Relaxed structures from a DFT study of a Si dangling bond (backed by three Si) near the interface of Hf0.5Zr0.5O2/SiO2 on Si(001)

They can include metastable forms and reference structures, such as a clean host or a free molecule. Learned potentials proposed many of the starting structures, and made any amorphous part.

A periodic cell (H7Hf34O260Si244Zr32, net moment 1 μB), relaxed in HSE06:
577
Lattice="10.8885 10.8885 0 -10.8885 10.8885 0 1.0861 -0.355 38.0228" pbc="T T T"
O -2.554 8.1 0.216
O -8.034 13.613 0.157
O 2.877 13.6 0.164
O -2.566 19.009 0.218
Si -1.417 9.258 0.27
Si -6.857 14.735 0.292
Si 4.044 14.733 0.298
Si -1.417 20.154 0.269
Si 1.599 1.723 0.422
Si 2.016 7.052 0.382
Si -6.771 9.39 0.437
Si 4.118 9.386 0.441
Si 1.623 12.595 0.43
Si 2.019 17.941 0.379
Si -3.676 6.965 0.505
Si -3.686 17.872 0.508
Si -1.702 3.571 0.626
Si -3.398 12.655 0.589
Si 7.515 12.683 0.586
Si -1.738 14.421 0.615
Si 0.254 19.035 1.548
Si 0.254 8.145 1.554
Si -8.054 10.941 1.628
Si 2.846 10.934 1.643
Si 3.033 5.457 1.725
Si -2.401 10.889 1.722
Si 8.491 10.903 1.723
Si -5.22 13.663 1.664
Si 5.683 13.667 1.672
Si 3.035 16.346 1.722
Si -2.57 5.381 1.813
Si -5.244 8.188 1.754
Si 5.641 8.194 1.767
Si 0.109 13.657 1.824
Si -2.557 16.269 1.773
Si 0.109 2.758 1.862
Si -1.093 6.792 3.003
Si -9.354 9.532 3.003
Si 1.536 9.528 3.009
Si -6.615 12.265 2.987
Si 4.284 12.265 2.992
Si -1.091 17.675 2.989
Si 1.566 4.155 3.074
Si -6.539 6.797 3.131
Si 4.346 6.796 3.135
Si -3.848 9.563 3.057
Si 7.043 9.572 3.058
Si -3.946 14.991 3.14
Si 1.561 15.044 3.061
Si -1.098 1.29 3.199
Si -3.956 4.105 3.169
Si -1.098 12.188 3.175
Si -2.532 2.705 4.444
Si 0.22 5.486 4.446
Si -7.97 8.188 4.388
Si -2.476 8.16 4.378
Si 2.918 8.186 4.394
Si -5.252 10.914 4.388
Si 5.64 10.915 4.395
Si -7.956 13.626 4.385
Si -2.53 13.596 4.427
Si 2.93 13.627 4.377
Si 0.219 16.373 4.439
Si -2.475 19.045 4.369
Si -5.24 5.466 4.542
Si -10.625 10.833 4.5
Si 0.26 10.84 4.49
Si -5.232 16.349 4.53
Si -1.15 4.09 5.778
Si 4.263 4.08 5.802
Si -3.825 6.833 5.809
Si 1.574 6.842 5.786
Si -6.597 9.542 5.763
Si -1.146 9.5 5.795
Si 4.292 9.541 5.766
Si -9.278 12.258 5.792
Si -3.897 12.254 5.776
Si 1.61 12.258 5.787
Si 6.989 12.251 5.788
Si -1.151 14.977 5.77
Si 4.253 14.968 5.804
Si -3.825 17.719 5.802
Si 1.573 17.731 5.779
Si -1.146 20.38 5.795
Si 0.219 2.726 7.136
Si 2.919 5.47 7.137
Si -5.222 8.191 7.14
Si 5.668 8.188 7.138
Si -2.52 10.887 7.113
Si 8.37 10.881 7.116
Si -5.243 13.616 7.14
Si 0.218 13.616 7.131
Si 5.64 13.617 7.142
Si 2.914 16.36 7.137
Si -2.491 5.447 7.169
Si 0.212 8.16 7.166
Si -7.931 10.905 7.163
Si 2.956 10.906 7.161
Si -2.49 16.335 7.164
Si 0.213 19.044 7.167
Si -1.167 1.359 8.477
Si -3.886 4.081 8.5
Si 1.568 4.114 8.492
Si -6.59 6.809 8.492
Si -1.14 6.808 8.539
Si 4.301 6.809 8.492
Si -9.312 9.528 8.499
Si -3.856 9.548 8.502
Si 1.576 9.53 8.5
Si 7.032 9.544 8.503
Si -6.568 12.267 8.525
Si -1.168 12.251 8.475
Si 4.317 12.267 8.526
Si -3.883 14.97 8.498
Si 1.564 15.003 8.491
Si -1.14 17.693 8.538
Si 2.959 2.784 9.84
Si 0.173 10.869 9.829
Si 11.062 10.867 9.83
Si 2.956 13.673 9.84
Si -5.237 5.446 9.863
Si 0.216 5.442 9.887
Si 5.653 5.445 9.863
Si -7.932 8.181 9.86
Si -2.518 8.178 9.88
Si 2.957 8.181 9.859
Si 8.371 8.176 9.88
Si -5.189 10.913 9.872
Si 5.699 10.911 9.871
Si -2.535 13.596 9.856
Si 8.352 13.595 9.856
Si 0.214 16.33 9.888
Si 1.566 1.379 11.075
Si 1.564 12.268 11.075
Si -1.199 4.085 11.197
Si -3.898 6.817 11.221
Si 1.591 6.822 11.219
Si 6.992 6.816 11.221
Si -6.528 9.534 11.2
Si 4.36 9.534 11.2
Si -1.199 14.973 11.199
Si 1.59 17.71 11.22
Si 4.321 4.106 11.273
Si -1.178 9.54 11.266
Si 9.71 9.539 11.266
Si -3.857 12.248 11.29
Si 7.031 12.247 11.289
Si 4.319 14.995 11.273
Si 0.178 2.654 12.435
Si -7.917 10.974 12.403
Si 2.971 10.974 12.403
Si 0.177 13.543 12.436
Si -2.548 5.464 12.574
Si 2.97 5.519 12.609
Si -5.203 8.181 12.636
Si 0.224 8.175 12.579
Si 5.686 8.181 12.636
Si -2.548 16.352 12.576
Si 2.969 16.407 12.609
Si 0.224 19.062 12.58
Si -2.553 10.851 12.7
Si 8.335 10.85 12.699
Si -5.207 13.62 12.661
Si 5.681 13.62 12.66
Si 1.535 4.045 13.707
Si -9.217 9.606 13.746
Si 1.671 9.606 13.745
Si 1.535 14.934 13.709
Si -1.156 6.819 13.929
Si -6.607 12.205 13.929
Si -1.1 12.213 13.931
Si 4.281 12.205 13.928
Si 9.788 12.213 13.93
Si -1.156 17.707 13.93
Si -3.874 15.014 14.03
Si 7.014 15.014 14.028
Si -6.632 6.925 14.054
Si 4.256 6.925 14.054
Si -3.879 9.48 14.152
Si 7.009 9.48 14.152
Si 2.625 2.523 15.07
Si 0.046 5.181 15.064
Si 2.625 13.411 15.07
Si 0.047 16.071 15.066
Si 0.566 0.188 15.164
Si -2.163 2.97 15.191
Si -7.605 8.783 15.221
Si 3.283 8.783 15.221
Si -5.786 10.406 15.23
Si 5.103 10.406 15.229
Si 0.566 11.076 15.165
Si -2.162 13.859 15.193
Si -5.031 5.772 15.321
Si 5.857 5.772 15.322
Si -2.642 7.848 15.47
Si 8.247 7.848 15.47
O 1.566 1.399 15.6
O 1.566 12.288 15.6
O -1.047 4.086 15.665
O -1.046 14.975 15.667
O -3.82 6.768 15.77
O 7.068 6.768 15.771
H 0.83 5.805 16.152
H 0.831 16.697 16.152
O 3.047 3.329 16.414
O 3.048 14.218 16.414
O -2.714 13.096 16.528
O 8.173 13.096 16.527
O 0.328 10.26 16.568
H -5.506 10.834 16.63
H 5.383 10.834 16.629
O 0.328 21.148 16.568
O 5.127 5.413 16.733
O 2.505 8.671 16.692
O 5.128 16.3 16.732
O 2.505 19.558 16.692
O -1.971 8.107 16.956
O -1.971 18.996 16.956
Si 1.3 9.379 17.541
Si 1.3 20.267 17.541
O -4.409 14.453 17.918
O 6.478 14.451 17.919
Si 2.585 3.396 17.961
O -0.844 5.941 18.002
Si -3.023 13.626 18.024
Si 7.865 13.625 18.024
Si 2.585 14.285 17.962
O -0.844 16.83 18.002
O 1.07 4.007 18.086
Si 5.315 4.66 18.14
O 1.07 14.895 18.086
Si 5.315 15.548 18.14
Si -1.09 7.53 18.202
O 0.348 8.266 18.224
Si -1.091 18.418 18.203
O 0.347 19.155 18.225
O -1.663 3.504 18.5
O -1.663 14.393 18.501
O 3.826 4.217 18.635
Si -0.385 4.521 18.65
O -8.237 12.808 18.585
O 2.652 12.808 18.585
O 3.826 15.107 18.635
O -8.911 10.277 18.704
O 1.977 10.277 18.704
Si -0.385 15.409 18.65
O -3.418 12.42 18.997
O 7.471 12.419 18.996
O -4.957 5.583 19.318
O 5.932 5.583 19.319
Si -8.828 11.663 19.54
Si 2.061 11.664 19.541
O -1.858 7.773 19.638
O -1.859 18.661 19.639
O 0.553 1.262 19.917
O 0.554 12.151 19.918
O -4.242 10.114 20.004
O 6.646 10.114 20.005
O -0.171 4.758 20.225
O -0.17 15.647 20.225
Si -3.365 11.466 20.286
Si 7.523 11.466 20.286
O -1.775 11.159 20.483
O 9.112 11.158 20.484
Si -4.517 5.225 20.837
Si -4.516 16.114 20.837
O -7.96 11.507 20.887
O 2.929 11.507 20.887
Si -0.508 1.041 21.088
O -3.069 4.585 21.118
Si -0.508 11.93 21.088
O -3.068 15.474 21.119
Si -1.681 8.019 21.236
Si -1.682 18.907 21.237
Hf -4.892 8.829 21.331
Hf 5.997 8.829 21.332
O -4.532 6.699 21.529
O 6.357 6.699 21.53
O -5.606 15.081 21.483
O 5.281 15.081 21.481
O -0.506 8.972 21.613
O -0.506 19.86 21.612
O 3.26 5.79 21.722
O -3.824 12.131 21.674
O 7.064 12.131 21.674
O 3.26 16.679 21.721
Zr -1.166 4.493 21.842
Zr -1.165 15.382 21.843
O -0.858 2.431 21.917
O -6.737 8.266 21.942
O 4.152 8.266 21.942
O -0.857 13.32 21.918
O -3.027 8.598 22.045
O 7.862 8.597 22.046
O -1.557 6.617 22.096
O -1.557 17.506 22.097
O 2.856 3.18 22.212
Si 3.894 4.398 22.247
O 1.56 7.718 22.202
O 2.856 14.068 22.211
Si 3.893 15.286 22.245
O 1.56 18.607 22.201
O 0.14 0.302 22.378
Si 3.025 7.215 22.428
O 0.14 11.191 22.378
Si 3.025 18.104 22.428
O -5.459 10.282 22.623
O 5.431 10.282 22.624
Hf -7.755 11.961 22.799
Hf 3.134 11.961 22.8
O 0.394 4.813 23.188
Zr 0.696 9.253 23.162
O 0.395 15.701 23.189
Zr 0.695 20.141 23.161
O -8.299 9.998 23.314
O 2.59 9.999 23.314
Zr -3.303 6.663 23.366
Zr -3.303 17.551 23.368
Hf -4.307 11.771 23.569
Hf 6.582 11.771 23.57
O -6.006 12.837 23.608
O 4.882 12.836 23.61
O 1.588 1.848 23.761
O 1.588 12.737 23.762
O 3.845 4.621 23.902
O -4.421 5.045 23.874
O 3.844 15.51 23.901
O -4.42 15.934 23.876
Hf -0.453 1.576 23.983
O -2.034 4.901 23.975
Hf -0.453 12.465 23.984
O -2.479 12.895 24.042
O 8.409 12.895 24.042
O -2.033 15.789 23.976
O 3.347 7.231 24.098
O -5.008 7.635 24.103
O 5.881 7.635 24.104
O 3.347 18.119 24.098
Hf 1.846 3.854 24.224
Zr -6.447 9.226 24.173
Zr 4.442 9.227 24.175
Hf 1.847 14.742 24.225
O 0.581 7.856 24.721
O 0.581 18.743 24.72
Zr -0.462 6.048 24.784
O -2.166 7.469 24.835
O -0.256 10.663 24.797
O 10.63 10.663 24.797
Zr -0.462 16.936 24.785
O -2.166 18.356 24.838
O -4.649 10.188 24.943
O 6.239 10.188 24.945
Hf 5.04 5.95 25.046
Hf 5.04 16.838 25.044
O -7.179 11.235 25.128
O 3.709 11.235 25.131
Zr -3.381 14.532 25.076
Zr 7.507 14.533 25.075
O 0.113 3.089 25.31
O 0.113 13.978 25.311
O 1.386 5.504 25.5
O 1.386 16.392 25.501
O -4.318 12.603 25.566
O 6.571 12.603 25.568
Zr -6.354 13.107 25.769
Zr 4.535 13.106 25.772
O 2.704 3.033 25.949
O 2.704 13.921 25.95
O -5.304 14.935 25.987
O 5.584 14.934 25.985
Hf 2.15 7.34 26.07
O -7.187 8.792 26.082
O 3.702 8.791 26.084
Hf 2.149 18.228 26.07
O -4.186 6.291 26.382
O 6.703 6.293 26.386
O 3.759 6.064 26.572
O -2.263 9.771 26.586
O 8.625 9.77 26.588
O 3.759 16.953 26.572
O -1.101 6.017 26.661
O -1.099 16.906 26.664
Hf -2.584 7.597 26.843
Hf 8.304 7.598 26.845
Hf -0.353 10.461 26.843
Hf 10.535 10.462 26.843
Zr -4.058 10.655 26.813
Zr 6.831 10.656 26.816
O 1.464 0.798 26.927
O 1.271 9.141 26.937
O 1.466 11.687 26.931
O 1.27 20.029 26.937
O -2.903 3.767 26.973
Zr -7.864 10.49 26.974
Zr 3.026 10.49 26.976
O -2.903 14.656 26.974
O -0.948 1.487 27.125
O -0.947 12.376 27.123
Hf 0.928 2.736 27.215
Hf 0.928 13.624 27.216
O -6.181 11.804 27.399
O 4.71 11.801 27.402
O -4.362 8.822 27.627
O 6.526 8.825 27.633
Zr -4.39 4.942 27.954
Zr -4.39 15.832 27.956
O 1.896 6.893 28.111
O -0.925 7.933 28.106
O 1.895 17.779 28.111
O -0.926 18.821 28.108
O -3.618 12.05 28.233
O 7.272 12.05 28.236
O -0.5 3.939 28.266
O -0.502 14.827 28.274
O 2.246 3.781 28.392
O 2.245 14.666 28.394
Hf -2.015 13.411 28.46
Hf 8.874 13.413 28.46
O -5.976 14.572 28.521
O 4.912 14.57 28.518
Zr 3.355 5.491 28.563
O -2.864 6.189 28.608
Zr 3.354 16.375 28.562
O -2.862 17.074 28.612
Hf -0.931 5.88 28.823
Hf -0.929 16.77 28.821
O -5.685 6.42 28.917
O 5.204 6.424 28.918
O -0.274 10.345 28.933
O 10.616 10.345 28.934
O -8.117 9.717 28.954
O 2.773 9.718 28.957
Zr 0.821 8.529 29.055
Zr 0.821 19.417 29.055
Zr -5.285 12.789 29.267
Zr 5.604 12.791 29.27
O 0.913 1.882 29.44
O 0.908 12.772 29.444
Hf -5.111 8.349 29.462
Hf 5.774 8.352 29.468
O -3.592 14.368 29.482
O 7.296 14.368 29.483
O -5.484 10.479 29.7
O 5.403 10.483 29.708
O -7.152 12.404 29.963
O 3.735 12.407 29.965
O 0.18 6.949 30.196
O 0.178 17.835 30.196
Hf 2.356 2.975 30.281
O -1.643 12.763 30.341
O 9.251 12.771 30.343
Hf 2.351 13.863 30.287
O 2.898 5.108 30.448
O 2.892 15.993 30.446
O -3.508 8.228 30.461
O 7.376 8.223 30.467
Hf -7.276 10.375 30.592
Hf 3.609 10.379 30.598
Zr -0.009 11.387 30.659
Zr 10.884 11.387 30.659
O -1.336 4.668 30.829
O -1.336 15.537 30.868
O -6.459 8.495 30.978
O 4.427 8.5 30.987
O 0.896 9.372 30.969
O 0.897 20.259 30.968
O -5.041 13.397 31.331
O 5.85 13.401 31.334
Zr 7.922 14.147 31.489
Zr -2.971 14.151 31.485
O 1.969 0.864 31.68
O 1.062 3.698 31.736
O 1.969 11.754 31.678
O 1.066 14.581 31.755
Si -0.301 4.51 32.047
Si -3.167 8.436 32.022
Si 7.722 8.429 32.027
O 3.51 3.391 32.142
O 3.515 14.281 32.142
Si -0.297 15.389 32.085
O -3.801 4.956 32.176
Hf 0.28 7.875 32.227
O -3.812 15.843 32.173
Hf 0.281 18.761 32.226
O 2.41 7.225 32.343
O -1.707 7.879 32.279
O 2.413 18.114 32.339
O -1.705 18.762 32.279
O -3.41 9.984 32.393
O 7.479 9.976 32.4
O -0.999 11.02 32.377
O 9.888 11.019 32.374
Zr 2.521 5.196 32.554
Si -6.057 13.497 32.601
Si 4.833 13.499 32.605
Zr 2.526 16.085 32.554
O 0.35 5.827 32.7
O -3.062 12.626 32.725
O 7.818 12.616 32.722
O 0.358 16.718 32.71
O -7.665 9.854 32.773
O 3.215 9.859 32.785
O -4.362 7.622 32.855
O 6.529 7.618 32.864
Hf -6.815 7.972 33.038
Hf 4.068 7.974 33.045
Si -2.471 11.161 33.018
Si 8.418 11.156 33.019
O -6.625 12.02 32.98
O 4.261 12.022 32.983
O 4.756 16.868 33.045
O 4.754 5.982 33.056
Si -8.134 11.375 33.072
Si 2.75 11.384 33.076
O -1.098 3.607 33.169
Si -4.488 5.972 33.192
Si 6.399 5.969 33.197
O -1.068 14.503 33.233
O -5.459 14.211 33.939
O 5.43 14.211 33.944
O 0.306 8.721 34.021
O 0.307 19.609 34.02
O 1.932 0.791 34.392
O 1.916 11.712 34.384
O 2.449 5.242 34.508
O 2.456 16.126 34.508
O -3.683 5.861 34.604
O -2.632 10.971 34.637
O 8.264 10.973 34.639
O -3.669 16.734 34.601
Si -0.887 3.448 34.825
O 3.425 7.655 34.905
Si -0.882 14.335 34.889
O 3.433 18.539 34.899
O 0.634 2.889 35.177
O -1.614 7.469 35.343
O 8.811 13.403 35.347
O 0.631 13.783 35.284
O -1.607 18.347 35.342
O 3.49 2.54 35.425
O -1.245 4.916 35.385
O -2.082 13.392 35.374
O 3.495 13.429 35.441
Si 1.964 1.951 35.534
Si 2.46 6.493 35.533
Si -0.124 8.15 35.456
Si -5.775 13.689 35.466
Si 5.119 13.69 35.472
O -1.25 15.792 35.471
Si 2.467 17.38 35.53
Si -0.12 19.035 35.454
Si -2.389 6.068 35.573
O -4.683 12.472 35.609
O 6.214 12.475 35.61
Si 1.972 12.836 35.562
Si -2.394 16.956 35.591
Si -3.074 12.138 35.661
Si 7.824 12.147 35.655
O 0.952 7.004 35.826
O 0.961 17.895 35.824
O -0.077 9.228 36.7
O -5.451 14.691 36.713
O 5.448 14.691 36.718
O -0.075 20.116 36.697
O 1.882 1.254 36.994
O 2.889 5.922 36.992
O 1.924 12.092 36.999
O 2.896 16.809 36.99
O -3.011 6.004 37.07
O -3.05 16.932 37.074
O -2.752 11.667 37.162
O 8.162 11.696 37.157
H -0.141 3.641 37.318
H -5.039 9.61 37.251
H 5.851 9.606 37.255
O -6.77 7.906 37.986
O 4.118 7.903 37.99
